Relaxed structures from a DFT study of the gas-phase oxidative addition Rh(acac) + HCl → RhH(acac)Cl; acac: acetylacetonate

They can include metastable forms and fragments. Learned potentials proposed many of the starting structures.

A free molecule (5 C, 1 Cl, 8 H, 2 O and 1 Rh atoms, singlet), relaxed in ωB97X-D3(BJ):
17
pbc="F F F"
Rh -0.266 2.36 -0.697
C -2.034 -1.525 -1.118
H -1.772 -2.506 -0.702
H -2.002 -1.573 -2.218
H -3.064 -1.266 -0.831
C -1.104 -0.436 -0.65
O -1.377 0.729 -1.072
C -0.028 -0.749 0.206
H 0.1 -1.792 0.495
C 0.862 0.178 0.755
C 1.931 -0.273 1.717
H 1.823 0.281 2.661
H 1.879 -1.351 1.914
H 2.917 -0.02 1.299
O 0.888 1.446 0.544
Cl 0.595 4.429 -0.47
H 0.652 2.068 -1.833

The reactants' complex (5 C, 1 Cl, 8 H, 2 O and 1 Rh atoms, triplet), relaxed in ωB97X-D3(BJ):
17
pbc="F F F"
Rh -0.784 -0.029 2.521
C -0.18 -2.82 -0.747
H -1.182 -3.276 -0.743
H 0.156 -2.688 -1.784
H 0.496 -3.518 -0.229
C -0.23 -1.519 0.029
O -0.618 -1.645 1.23
C 0.15 -0.333 -0.645
H 0.451 -0.468 -1.685
C 0.198 0.995 -0.171
C 0.651 2.081 -1.126
H 1.527 2.592 -0.697
H 0.908 1.696 -2.122
H -0.151 2.83 -1.222
O -0.104 1.396 0.996
Cl -0.853 2.14 3.775
H -0.434 2.565 2.618
